Relaxed structures from a DFT study of Y on Mo's site in free-standing monolayer 2H-MoTe2

They can include metastable forms and reference structures, such as a clean host or a free molecule. Learned potentials proposed many of the starting structures, and made any amorphous part.

A slab (Mo35Te72Y, charge -1, net moment 2 μB), relaxed in r2SCAN+rVV10:
108
Lattice="21.2375 0 0 -10.6187 18.3922 0 0 0 20" pbc="T T F"
Te 0.006 2.257 8.114
Te -8.662 17.27 8.114
Te 8.645 17.253 8.127
Te 3.546 2.048 8.212
Te 7.09 2.046 8.216
Te 10.623 2.046 8.213
Te 14.164 2.04 8.211
Te 5.317 5.119 8.216
Te 8.856 5.114 8.209
Te 12.395 5.11 8.218
Te 15.934 5.11 8.213
Te -1.782 5.205 8.172
Te 1.793 5.171 8.214
Te -3.54 8.197 8.211
Te 0.006 8.206 8.21
Te 3.544 8.197 8.196
Te 7.083 8.177 8.213
Te 10.622 8.18 8.218
Te 14.16 8.176 8.209
Te -5.291 11.229 8.211
Te -1.762 11.245 8.203
Te 1.762 11.242 8.207
Te 5.291 11.223 8.208
Te 8.848 11.247 8.21
Te 12.392 11.245 8.212
Te -7.003 14.247 8.17
Te 6.994 14.239 8.17
Te -3.51 14.296 8.211
Te -0.002 14.298 8.207
Te 3.505 14.286 8.211
Te 5.21 17.331 8.172
Te -5.245 17.36 8.213
Te -1.749 17.363 8.196
Te 1.746 17.364 8.208
Te 17.741 2.025 8.268
Te 10.623 14.354 8.269
Y 0.007 0.003 9.998
Mo 3.633 0.009 10.001
Mo 1.823 3.142 10.001
Mo 5.315 3.07 10.003
Mo 8.86 3.075 10.005
Mo 12.396 3.059 10.006
Mo 15.924 3.069 10.005
Mo -1.742 3.238 10.002
Mo 7.093 6.136 10.005
Mo 10.622 6.133 10.007
Mo 14.167 6.138 10.007
Mo -3.54 6.162 10.005
Mo -0.015 6.174 10.004
Mo 3.559 6.187 10.004
Mo -5.31 9.196 10.007
Mo -1.765 9.219 10.007
Mo 1.78 9.212 10.007
Mo 5.303 9.194 10.006
Mo 8.847 9.207 10.006
Mo 12.399 9.201 10.006
Mo -7.054 12.247 10.005
Mo 3.524 12.249 10.007
Mo 7.051 12.24 10.005
Mo -3.518 12.254 10.007
Mo -0.003 12.261 10.008
Mo 10.619 12.256 10.004
Mo 8.681 15.234 10.002
Mo -8.684 15.264 10.001
Mo -5.282 15.293 10.004
Mo -1.751 15.329 10.007
Mo 1.751 15.32 10.007
Mo 5.268 15.303 10.005
Mo 6.916 18.297 10.002
Mo -3.482 18.381 10.004
Mo -0.005 18.389 10.006
Mo 3.507 18.38 10.005
Te 17.743 2.024 11.738
Te 10.623 14.357 11.736
Te 3.544 2.047 11.791
Te 7.089 2.046 11.792
Te 10.622 2.046 11.798
Te 14.165 2.04 11.8
Te 5.316 5.117 11.793
Te 8.855 5.113 11.803
Te 12.395 5.109 11.795
Te 15.935 5.109 11.799
Te -1.781 5.202 11.835
Te 1.793 5.168 11.793
Te -3.539 8.196 11.802
Te 0.006 8.204 11.801
Te 3.544 8.195 11.815
Te 7.083 8.177 11.798
Te 10.622 8.181 11.795
Te 14.16 8.176 11.804
Te -5.292 11.23 11.802
Te -1.762 11.245 11.811
Te 1.762 11.242 11.807
Te 5.293 11.223 11.804
Te 8.848 11.248 11.8
Te 12.392 11.247 11.798
Te -7.005 14.249 11.837
Te 6.997 14.24 11.838
Te -3.512 14.297 11.801
Te -0.003 14.299 11.807
Te 3.507 14.287 11.802
Te 5.213 17.332 11.837
Te -5.248 17.361 11.793
Te -1.75 17.364 11.815
Te 1.747 17.365 11.804
Te 0.007 2.253 11.886
Te -8.664 17.272 11.886
Te 8.649 17.255 11.875

A slab (Mo35Te72Y, charge -1, net moment 4 μB), relaxed in r2SCAN+rVV10:
108
Lattice="21.2375 0 0 -10.6187 18.3922 0 0 0 20" pbc="T T F"
Te -0.001 2.278 8.126
Te -8.646 17.251 8.126
Te 8.65 17.255 8.126
Te 7.075 2.038 8.202
Te 10.618 2.047 8.196
Te 14.162 2.038 8.199
Te 5.302 5.108 8.203
Te 8.845 5.107 8.205
Te 12.392 5.107 8.204
Te 15.935 5.108 8.199
Te -1.782 5.227 8.152
Te 1.782 5.225 8.155
Te -3.546 8.198 8.195
Te 0 8.22 8.199
Te 3.545 8.197 8.198
Te 7.082 8.172 8.197
Te 10.618 8.178 8.205
Te 14.155 8.173 8.195
Te -5.292 11.222 8.195
Te -1.762 11.244 8.189
Te 1.761 11.244 8.19
Te 5.292 11.222 8.198
Te 8.846 11.245 8.201
Te 12.391 11.246 8.2
Te -6.984 14.235 8.152
Te 6.984 14.235 8.153
Te -3.5 14.281 8.198
Te -0.001 14.294 8.189
Te 3.499 14.281 8.198
Te -5.202 17.322 8.154
Te 5.202 17.322 8.152
Te -1.747 17.364 8.197
Te 1.745 17.364 8.196
Te 3.491 2.015 8.279
Te 17.746 2.015 8.278
Te 10.618 14.361 8.279
Y 0.003 0.002 10.003
Mo 10.618 0.006 9.993
Mo 5.323 3.073 9.997
Mo 8.85 3.057 9.994
Mo 12.387 3.056 9.992
Mo 15.912 3.074 9.994
Mo -1.751 3.289 9.997
Mo 1.751 3.285 9.999
Mo 7.072 6.135 9.995
Mo 10.619 6.131 9.993
Mo 14.166 6.136 9.992
Mo -3.541 6.167 9.994
Mo -0.001 6.192 9.996
Mo 3.54 6.167 9.997
Mo -1.774 9.222 9.994
Mo 1.773 9.222 9.995
Mo 5.314 9.192 9.995
Mo 8.84 9.2 9.994
Mo 12.397 9.2 9.993
Mo 15.924 9.193 9.992
Mo -7.048 12.242 9.994
Mo -3.519 12.244 9.993
Mo 3.518 12.245 9.995
Mo 7.048 12.242 9.995
Mo 10.618 12.244 9.995
Mo -0.001 12.261 9.994
Mo -8.646 15.231 9.998
Mo 8.646 15.233 9.997
Mo -5.257 15.296 9.996
Mo -1.745 15.317 9.994
Mo 1.744 15.317 9.994
Mo 5.255 15.296 9.995
Mo -6.898 18.265 9.999
Mo 6.897 18.263 9.996
Mo -3.508 18.374 9.995
Mo 3.507 18.375 9.993
Te 3.492 2.016 11.718
Te 17.744 2.016 11.713
Te 10.618 14.359 11.714
Te 7.077 2.038 11.789
Te 10.619 2.047 11.791
Te 14.16 2.038 11.787
Te 5.304 5.11 11.79
Te 8.847 5.107 11.782
Te 12.392 5.107 11.78
Te 15.934 5.109 11.787
Te -1.784 5.229 11.839
Te 1.782 5.228 11.84
Te -3.547 8.198 11.791
Te -0.001 8.222 11.791
Te 3.545 8.199 11.793
Te 7.082 8.172 11.792
Te 10.619 8.178 11.781
Te 14.155 8.172 11.79
Te -5.292 11.221 11.791
Te -1.762 11.244 11.798
Te 1.76 11.245 11.799
Te 5.291 11.222 11.792
Te 8.845 11.244 11.789
Te 12.392 11.244 11.787
Te -6.981 14.232 11.839
Te 6.981 14.234 11.839
Te -3.498 14.28 11.79
Te 0 14.294 11.798
Te 3.498 14.281 11.791
Te -5.199 17.321 11.839
Te 5.199 17.322 11.838
Te -1.745 17.363 11.792
Te 1.745 17.364 11.79
Te -0.002 2.283 11.874
Te -8.642 17.248 11.874
Te 8.645 17.253 11.872

A slab (Mo35Te72Y, charge -1, net moment 4 μB), relaxed in HSE06:
108
Lattice="21.0747 0 0 -10.5374 18.2512 0 0 0 20" pbc="T T F"
Te 0 2.273 8.134
Te -8.571 17.115 8.134
Te 8.571 17.115 8.134
Te 7.024 2.022 8.213
Te 10.538 2.031 8.209
Te 14.051 2.022 8.213
Te 5.263 5.072 8.212
Te 8.779 5.068 8.218
Te 12.297 5.068 8.219
Te 15.812 5.072 8.213
Te -1.77 5.194 8.159
Te 1.77 5.194 8.159
Te -3.519 8.138 8.208
Te 3.519 8.138 8.208
Te 7.028 8.11 8.208
Te 10.538 8.115 8.219
Te 14.047 8.11 8.208
Te 0 8.162 8.209
Te -5.25 11.135 8.209
Te 5.25 11.135 8.208
Te -1.747 11.159 8.201
Te 1.747 11.159 8.2
Te 8.777 11.157 8.213
Te 12.299 11.157 8.213
Te -6.925 14.122 8.159
Te 6.924 14.122 8.158
Te -3.47 14.171 8.21
Te 0 14.185 8.201
Te 3.47 14.171 8.209
Te -5.155 17.187 8.16
Te -1.731 17.23 8.208
Te 1.731 17.23 8.209
Te 5.156 17.187 8.159
Te 3.467 2.001 8.292
Te 17.608 2.001 8.293
Te 10.538 14.247 8.293
Y -0.001 0.001 10.002
Mo 10.537 0.005 9.999
Mo 8.784 3.033 9.999
Mo 12.292 3.032 10
Mo 5.288 3.053 9.999
Mo 15.787 3.053 10
Mo -1.738 3.276 9.999
Mo 1.739 3.276 9.999
Mo -3.513 6.124 9.999
Mo 3.514 6.124 9.998
Mo 7.018 6.09 9.999
Mo 10.537 6.083 9.999
Mo 14.057 6.09 10
Mo 0 6.15 9.998
Mo 5.274 9.123 9.998
Mo 8.772 9.128 9.999
Mo 12.303 9.128 9.999
Mo 15.801 9.123 9.999
Mo -1.76 9.154 9.998
Mo 1.76 9.154 9.998
Mo -6.991 12.147 9.999
Mo 6.991 12.147 9.998
Mo 10.537 12.144 9.999
Mo -3.49 12.151 9.999
Mo 0 12.168 9.998
Mo 3.49 12.15 9.998
Mo -8.57 15.108 10
Mo 8.57 15.107 9.999
Mo -5.212 15.176 9.999
Mo -1.73 15.199 9.999
Mo 1.731 15.199 9.999
Mo 5.212 15.176 9.999
Mo -6.833 18.119 10
Mo 6.832 18.118 10
Mo -3.478 18.232 9.999
Mo 3.478 18.232 9.999
Te 3.467 2.002 11.706
Te 17.609 2.001 11.706
Te 10.537 14.247 11.706
Te 7.024 2.022 11.785
Te 10.538 2.031 11.79
Te 14.051 2.021 11.786
Te 5.263 5.072 11.785
Te 8.778 5.068 11.78
Te 12.297 5.068 11.78
Te 15.812 5.072 11.785
Te -1.769 5.195 11.839
Te 1.77 5.195 11.838
Te -3.519 8.138 11.789
Te 3.519 8.138 11.789
Te 7.028 8.11 11.789
Te 10.538 8.115 11.78
Te 14.048 8.11 11.79
Te 0 8.162 11.788
Te -5.249 11.135 11.789
Te 5.25 11.135 11.789
Te -1.747 11.159 11.797
Te 1.747 11.159 11.796
Te 8.776 11.157 11.785
Te 12.299 11.157 11.786
Te -6.924 14.121 11.839
Te 6.924 14.121 11.838
Te -3.47 14.171 11.788
Te 0 14.185 11.796
Te 3.47 14.17 11.788
Te -5.155 17.187 11.839
Te -1.731 17.23 11.789
Te 1.731 17.23 11.789
Te 5.155 17.186 11.839
Te 0 2.276 11.865
Te -8.569 17.114 11.866
Te 8.569 17.113 11.866

A slab (Mo35Te72Y, charge -1), relaxed in HSE06:
108
Lattice="21.0747 0 0 -10.5374 18.2512 0 0 0 20" pbc="T T F"
Te 0 2.248 8.125
Te -8.587 17.124 8.123
Te 8.575 17.117 8.121
Te 3.507 2.024 8.233
Te 7.031 2.025 8.221
Te 10.538 2.029 8.217
Te 14.052 2.022 8.214
Te 1.773 5.143 8.21
Te 5.27 5.076 8.221
Te 8.783 5.07 8.214
Te 12.296 5.067 8.221
Te 15.809 5.071 8.217
Te -1.772 5.17 8.171
Te -3.515 8.133 8.214
Te 0.003 8.145 8.214
Te 3.515 8.134 8.202
Te 7.026 8.111 8.216
Te 10.537 8.114 8.222
Te 14.048 8.11 8.212
Te -5.251 11.139 8.214
Te 5.25 11.135 8.211
Te -1.748 11.158 8.205
Te 1.749 11.156 8.209
Te 8.777 11.157 8.214
Te 12.297 11.155 8.216
Te -6.945 14.131 8.17
Te 6.938 14.128 8.167
Te -3.481 14.181 8.214
Te -0.001 14.187 8.209
Te 3.48 14.176 8.215
Te -5.196 17.214 8.21
Te -1.734 17.228 8.202
Te 1.733 17.23 8.211
Te 5.169 17.195 8.169
Te 17.604 2.009 8.279
Te 10.542 14.241 8.281
Mo 5.273 3.044 10.002
Mo 8.788 3.047 10.002
Mo 12.298 3.032 10.003
Mo 15.794 3.047 10.002
Mo 1.793 3.149 10.001
Mo -1.737 3.231 10.002
Mo -3.514 6.115 10.002
Mo -0.019 6.131 10.002
Mo 3.525 6.139 10.002
Mo 7.033 6.088 10.002
Mo 10.536 6.082 10.003
Mo 14.054 6.09 10.002
Mo -1.755 9.15 10.002
Mo 1.765 9.143 10.002
Mo 5.263 9.122 10.002
Mo 8.775 9.133 10.002
Mo 12.301 9.127 10.002
Mo 15.802 9.122 10.002
Mo -6.999 12.15 10.002
Mo 6.995 12.147 10.002
Mo -3.49 12.156 10.002
Mo -0.002 12.166 10.002
Mo 3.497 12.154 10.002
Mo 10.536 12.153 10.002
Mo -8.604 15.13 10.002
Mo 8.601 15.103 10.001
Mo -5.237 15.168 10.002
Mo -1.737 15.208 10.002
Mo 1.737 15.202 10.002
Mo 5.231 15.186 10.002
Mo -6.913 18.227 10.002
Mo -3.456 18.234 10.002
Mo -0.004 18.247 10.002
Mo 3.481 18.235 10.002
Mo 6.845 18.15 10.001
Y 10.529 18.243 9.999
Te 17.605 2.009 11.725
Te 10.542 14.242 11.723
Te 3.506 2.023 11.769
Te 7.03 2.025 11.783
Te 10.538 2.029 11.788
Te 14.052 2.022 11.79
Te 1.772 5.142 11.793
Te 5.269 5.075 11.783
Te 8.783 5.07 11.791
Te 12.296 5.067 11.784
Te 15.809 5.071 11.788
Te -1.771 5.169 11.833
Te -3.515 8.133 11.791
Te 0.003 8.145 11.79
Te 3.515 8.134 11.803
Te 7.026 8.111 11.789
Te 10.537 8.114 11.783
Te 14.048 8.111 11.793
Te -5.251 11.14 11.79
Te 5.251 11.135 11.793
Te -1.748 11.158 11.8
Te 1.749 11.156 11.796
Te 8.777 11.158 11.79
Te 12.297 11.155 11.788
Te -6.945 14.131 11.834
Te 6.939 14.128 11.836
Te -3.481 14.181 11.791
Te -0.001 14.187 11.795
Te 3.48 14.176 11.789
Te -5.197 17.215 11.793
Te -1.734 17.228 11.803
Te 1.733 17.23 11.794
Te 5.17 17.195 11.835
Te 0 2.246 11.875
Te -8.589 17.126 11.878
Te 8.577 17.117 11.879

A slab (Mo35Te72Y, charge -2, net moment 1 μB), relaxed in r2SCAN+rVV10:
108
Lattice="21.2375 0 0 -10.6187 18.3922 0 0 0 20" pbc="T T F"
Te 0.008 2.255 8.115
Te -8.68 17.273 8.088
Te 8.672 17.26 8.115
Te 3.525 2.031 8.234
Te 7.081 2.039 8.213
Te 10.621 2.041 8.209
Te 14.169 2.035 8.208
Te 5.306 5.112 8.213
Te 8.85 5.108 8.21
Te 12.396 5.105 8.216
Te 15.942 5.104 8.208
Te -1.778 5.209 8.161
Te 1.786 5.181 8.2
Te -3.54 8.197 8.208
Te 0.005 8.21 8.206
Te 3.542 8.198 8.197
Te 7.078 8.175 8.213
Te 10.62 8.174 8.21
Te 14.162 8.174 8.208
Te -5.292 11.233 8.199
Te -1.764 11.247 8.2
Te 1.763 11.245 8.203
Te 5.291 11.227 8.197
Te 8.845 11.241 8.212
Te 12.394 11.24 8.213
Te -7.036 14.266 8.2
Te -3.519 14.293 8.206
Te -0.003 14.297 8.2
Te 3.513 14.284 8.205
Te 7.027 14.257 8.202
Te 10.622 14.322 8.232
Te 5.22 17.328 8.163
Te -5.252 17.353 8.199
Te -1.755 17.36 8.199
Te 1.751 17.36 8.208
Te 17.759 2.009 8.282
Mo 5.314 3.067 10.001
Mo 8.856 3.065 10.001
Mo 12.396 3.052 10.001
Mo 15.927 3.066 10.001
Mo 1.802 3.178 10.001
Mo -1.733 3.262 10.001
Mo 7.081 6.132 10.002
Mo 10.62 6.13 10.001
Mo 14.174 6.132 10.001
Mo -3.536 6.161 10.001
Mo -0.013 6.181 10.001
Mo 3.549 6.185 10.002
Mo -5.307 9.204 10.001
Mo -1.765 9.221 10.001
Mo 1.777 9.216 10.002
Mo 5.3 9.203 10.002
Mo 8.849 9.195 10.002
Mo 12.393 9.19 10.001
Mo -7.043 12.234 10.001
Mo 3.527 12.247 10.002
Mo 7.039 12.226 10.002
Mo -3.524 12.252 10.001
Mo -0.002 12.263 10.002
Mo 10.619 12.257 10.001
Mo 8.774 15.246 10
Mo -8.776 15.262 10.001
Mo -5.274 15.307 10.001
Mo -1.753 15.319 10.001
Mo 1.752 15.312 10.002
Mo 5.259 15.314 10.001
Mo 6.931 18.263 10.001
Y -10.596 18.382 9.999
Mo -6.985 18.356 10.001
Mo -3.497 18.376 10.001
Mo -0.004 18.387 10.001
Mo 3.516 18.375 10.001
Te 17.759 2.009 11.72
Te 3.524 2.031 11.767
Te 7.081 2.039 11.79
Te 10.622 2.042 11.794
Te 14.169 2.035 11.794
Te 5.306 5.111 11.79
Te 8.85 5.108 11.793
Te 12.397 5.105 11.786
Te 15.942 5.104 11.794
Te -1.778 5.209 11.841
Te 1.785 5.18 11.803
Te -3.54 8.197 11.794
Te 0.005 8.209 11.797
Te 3.542 8.198 11.807
Te 7.078 8.175 11.791
Te 10.621 8.174 11.793
Te 14.162 8.173 11.794
Te -5.292 11.233 11.804
Te -1.764 11.247 11.803
Te 1.762 11.245 11.801
Te 5.291 11.227 11.807
Te 8.845 11.241 11.791
Te 12.393 11.24 11.789
Te -7.037 14.267 11.802
Te -3.519 14.293 11.797
Te -0.003 14.298 11.803
Te 3.513 14.284 11.798
Te 7.028 14.258 11.8
Te 10.622 14.323 11.77
Te 5.22 17.328 11.839
Te -5.253 17.353 11.804
Te -1.755 17.36 11.804
Te 1.751 17.36 11.795
Te 0.008 2.253 11.885
Te -8.682 17.274 11.912
Te 8.674 17.262 11.885

A slab (Mo35Te72Y, charge -2, net moment 3 μB), relaxed in r2SCAN+rVV10:
108
Lattice="21.2375 0 0 -10.6187 18.3922 0 0 0 20" pbc="T T F"
Te 0.005 2.262 8.112
Te -6.981 14.238 8.15
Te -8.655 17.262 8.112
Te 8.652 17.254 8.125
Te 3.519 2.029 8.24
Te 7.082 2.037 8.214
Te 10.622 2.042 8.208
Te 14.169 2.033 8.207
Te 5.307 5.11 8.214
Te 8.853 5.108 8.207
Te 12.398 5.104 8.216
Te 15.943 5.104 8.209
Te -1.776 5.222 8.151
Te 1.785 5.185 8.198
Te -3.538 8.196 8.206
Te 0.007 8.213 8.204
Te 3.543 8.195 8.193
Te 7.082 8.173 8.207
Te 10.622 8.18 8.215
Te 14.162 8.173 8.205
Te -5.287 11.226 8.206
Te -1.76 11.242 8.195
Te 1.76 11.24 8.197
Te 5.29 11.219 8.205
Te 8.847 11.25 8.207
Te 12.395 11.25 8.208
Te 6.976 14.234 8.154
Te -3.5 14.288 8.204
Te -0.002 14.292 8.197
Te 3.494 14.276 8.201
Te -5.233 17.341 8.198
Te 5.199 17.313 8.155
Te -1.747 17.358 8.193
Te 1.745 17.359 8.206
Te 17.76 2.004 8.292
Te 10.618 14.374 8.292
Y 0.018 0.008 9.999
Mo 5.313 3.065 10
Mo 8.857 3.066 10
Mo 12.396 3.051 10.001
Mo 15.919 3.069 10.001
Mo 1.791 3.187 10
Mo -1.737 3.295 10.001
Mo 7.086 6.133 10
Mo 10.621 6.13 10
Mo 14.173 6.135 10.001
Mo -3.534 6.163 10.001
Mo -0.01 6.189 10
Mo 3.549 6.186 10
Mo -5.307 9.195 10.001
Mo -1.764 9.222 10
Mo 1.781 9.217 10
Mo 5.303 9.189 10
Mo 8.842 9.206 10
Mo 12.402 9.203 10
Mo -7.045 12.246 10
Mo -3.512 12.249 10
Mo 3.515 12.244 10
Mo 7.046 12.241 10
Mo 10.62 12.247 10
Mo -0.002 12.257 10
Mo -8.631 15.235 10
Mo 8.63 15.234 10
Mo -5.262 15.285 10
Mo -1.743 15.322 10
Mo 1.745 15.31 10
Mo 5.246 15.287 10
Mo 6.892 18.244 10.001
Mo -6.961 18.345 10
Mo -3.485 18.368 10
Mo -0.007 18.386 10
Mo 3.508 18.37 10
Te 17.76 2.004 11.709
Te 10.618 14.374 11.708
Te 3.519 2.028 11.76
Te 7.082 2.037 11.786
Te 10.621 2.042 11.793
Te 14.169 2.032 11.794
Te 5.307 5.11 11.786
Te 8.852 5.108 11.793
Te 12.398 5.104 11.785
Te 15.942 5.105 11.793
Te 1.785 5.185 11.802
Te -3.538 8.196 11.795
Te 0.008 8.213 11.797
Te 3.543 8.195 11.807
Te 7.082 8.173 11.792
Te 10.622 8.181 11.785
Te 14.162 8.174 11.796
Te -5.287 11.226 11.795
Te -1.76 11.243 11.805
Te 1.76 11.24 11.803
Te 5.29 11.219 11.794
Te 8.847 11.25 11.793
Te 12.394 11.25 11.792
Te 6.976 14.233 11.845
Te -3.5 14.288 11.796
Te -0.002 14.292 11.803
Te 3.494 14.276 11.799
Te -5.233 17.341 11.802
Te 5.198 17.313 11.846
Te -1.748 17.358 11.807
Te 1.745 17.359 11.795
Te 0.006 2.26 11.888
Te -1.776 5.222 11.851
Te -6.981 14.239 11.85
Te -8.656 17.262 11.887
Te 8.653 17.254 11.874

A slab (Mo35Te72Y, charge -2, net moment 1 μB), relaxed in HSE06:
108
Lattice="21.0747 0 0 -10.5374 18.2512 0 0 0 20" pbc="T T F"
Te 0.003 2.244 8.122
Te -8.605 17.137 8.092
Te 8.592 17.126 8.119
Te 7.026 2.023 8.219
Te 10.538 2.027 8.213
Te 14.056 2.021 8.213
Te 5.263 5.074 8.218
Te 8.779 5.07 8.216
Te 12.298 5.068 8.223
Te 15.816 5.068 8.213
Te -1.766 5.175 8.161
Te 1.767 5.152 8.198
Te -3.514 8.135 8.215
Te 0.003 8.15 8.21
Te 3.513 8.136 8.203
Te 7.022 8.114 8.218
Te 10.537 8.115 8.216
Te 14.051 8.112 8.214
Te -5.25 11.144 8.204
Te 5.247 11.14 8.203
Te -1.75 11.16 8.205
Te 1.747 11.158 8.208
Te 8.774 11.158 8.218
Te 12.299 11.157 8.22
Te 6.957 14.144 8.198
Te -6.966 14.151 8.195
Te -3.485 14.18 8.211
Te -0.003 14.187 8.204
Te 3.479 14.173 8.21
Te -5.2 17.21 8.195
Te -1.739 17.226 8.205
Te 1.734 17.227 8.215
Te 5.17 17.193 8.162
Te 3.493 2.013 8.252
Te 17.617 1.995 8.295
Te 10.54 14.222 8.253
Mo 5.277 3.048 10
Mo 8.788 3.041 10
Mo 12.297 3.029 10
Mo 15.793 3.049 10
Mo 1.775 3.179 10
Mo -1.724 3.253 10
Mo -3.51 6.114 10
Mo -0.017 6.141 10
Mo 3.518 6.138 10
Mo 7.023 6.086 10
Mo 10.536 6.086 10
Mo 14.063 6.088 10
Mo -5.269 9.133 10
Mo 1.761 9.145 10
Mo 5.257 9.132 10
Mo 8.779 9.127 10
Mo 12.298 9.122 10
Mo -1.752 9.151 10
Mo -6.985 12.141 10
Mo 6.98 12.135 10
Mo -3.495 12.154 10
Mo -0.004 12.169 10
Mo 3.497 12.153 10
Mo 10.536 12.159 10
Mo -8.669 15.14 10
Mo 8.668 15.126 10
Mo -5.224 15.184 10
Mo -1.736 15.201 10
Mo 1.735 15.193 10
Mo 5.209 15.195 10
Mo 6.858 18.116 10
Y -10.523 18.238 10
Mo -6.908 18.191 10
Mo -3.469 18.232 10
Mo -0.006 18.249 10
Mo 3.486 18.235 10
Te 3.493 2.013 11.747
Te 17.617 1.995 11.704
Te 10.54 14.222 11.746
Te 7.026 2.023 11.78
Te 10.538 2.027 11.786
Te 14.056 2.021 11.787
Te 5.263 5.074 11.782
Te 8.779 5.07 11.784
Te 12.298 5.068 11.777
Te 15.816 5.068 11.786
Te -1.766 5.176 11.839
Te 1.767 5.152 11.801
Te -3.514 8.135 11.785
Te 0.003 8.15 11.79
Te 3.513 8.136 11.797
Te 7.022 8.114 11.782
Te 10.537 8.115 11.784
Te 14.051 8.112 11.786
Te -5.25 11.144 11.795
Te 5.247 11.14 11.797
Te -1.75 11.16 11.795
Te 1.747 11.158 11.791
Te 8.774 11.158 11.782
Te 12.299 11.157 11.78
Te 6.957 14.144 11.802
Te -6.966 14.151 11.805
Te -3.485 14.18 11.788
Te -0.003 14.187 11.795
Te 3.479 14.173 11.79
Te -5.2 17.21 11.804
Te -1.739 17.226 11.795
Te 1.734 17.228 11.785
Te 5.17 17.193 11.838
Te 0.003 2.244 11.878
Te -8.604 17.137 11.908
Te 8.592 17.126 11.88

A slab (Mo35Te72Y, charge -2, net moment 3 μB), relaxed in HSE06:
108
Lattice="21.0747 0 0 -10.5374 18.2512 0 0 0 20" pbc="T T F"
Te 0.004 2.252 8.116
Te -1.765 5.189 8.147
Te -6.926 14.128 8.148
Te -8.586 17.128 8.115
Te 8.577 17.119 8.132
Te 3.492 2.015 8.244
Te 7.026 2.023 8.218
Te 10.537 2.028 8.211
Te 14.058 2.019 8.21
Te 1.769 5.148 8.204
Te 5.266 5.073 8.217
Te 8.783 5.071 8.209
Te 12.301 5.067 8.219
Te 15.818 5.069 8.211
Te -3.513 8.136 8.209
Te 3.513 8.134 8.195
Te 7.025 8.111 8.211
Te 10.539 8.119 8.219
Te 14.051 8.112 8.207
Te 0.006 8.153 8.205
Te -5.248 11.141 8.209
Te 5.246 11.133 8.208
Te -1.749 11.158 8.197
Te 1.744 11.155 8.2
Te 8.777 11.165 8.21
Te 12.299 11.164 8.212
Te 6.917 14.122 8.155
Te -3.474 14.18 8.207
Te -0.005 14.184 8.201
Te 3.463 14.167 8.203
Te -5.196 17.209 8.206
Te -1.737 17.227 8.196
Te 1.727 17.228 8.209
Te 5.152 17.18 8.155
Te 17.622 1.992 8.301
Te 10.536 14.264 8.302
Y 0.017 0.012 10.002
Mo 5.271 3.044 9.997
Mo 8.788 3.046 9.996
Mo 12.298 3.028 9.996
Mo 15.79 3.052 9.997
Mo 1.782 3.163 9.998
Mo -1.727 3.288 9.998
Mo -3.508 6.12 9.996
Mo -0.015 6.148 9.996
Mo 3.521 6.142 9.996
Mo 7.032 6.087 9.996
Mo 10.538 6.084 9.996
Mo 14.062 6.091 9.996
Mo -5.269 9.125 9.996
Mo 1.765 9.148 9.995
Mo 5.26 9.118 9.996
Mo 8.771 9.136 9.996
Mo 12.307 9.132 9.996
Mo -1.752 9.154 9.995
Mo 6.988 12.147 9.996
Mo 10.538 12.148 9.997
Mo -6.991 12.153 9.997
Mo -3.486 12.157 9.996
Mo -0.005 12.165 9.995
Mo 3.485 12.151 9.995
Mo -8.553 15.111 9.999
Mo 8.552 15.111 9.998
Mo -5.222 15.164 9.997
Mo -1.733 15.206 9.996
Mo 1.729 15.194 9.996
Mo 5.199 15.169 9.996
Mo 6.826 18.102 9.998
Mo -6.909 18.211 9.999
Mo -3.457 18.229 9.997
Mo -0.011 18.247 9.996
Mo 3.476 18.229 9.996
Te 17.621 1.993 11.695
Te 10.536 14.264 11.695
Te 3.492 2.017 11.753
Te 7.027 2.024 11.776
Te 10.537 2.028 11.781
Te 14.057 2.018 11.783
Te 1.769 5.149 11.789
Te 5.266 5.074 11.776
Te 8.784 5.071 11.783
Te 12.301 5.067 11.773
Te 15.818 5.07 11.781
Te -1.765 5.191 11.846
Te -3.513 8.137 11.782
Te 3.513 8.134 11.796
Te 7.025 8.111 11.781
Te 10.539 8.119 11.773
Te 14.052 8.112 11.785
Te 0.006 8.154 11.785
Te -5.247 11.14 11.783
Te 5.245 11.133 11.783
Te -1.748 11.158 11.794
Te 1.744 11.155 11.79
Te 8.776 11.164 11.783
Te 12.3 11.163 11.782
Te -6.925 14.127 11.847
Te 6.916 14.121 11.838
Te -3.473 14.179 11.786
Te -0.005 14.184 11.791
Te 3.463 14.166 11.788
Te -5.194 17.209 11.79
Te -1.736 17.227 11.797
Te 1.727 17.227 11.783
Te 5.15 17.179 11.839
Te 0.005 2.255 11.883
Te -8.585 17.127 11.885
Te 8.575 17.117 11.866
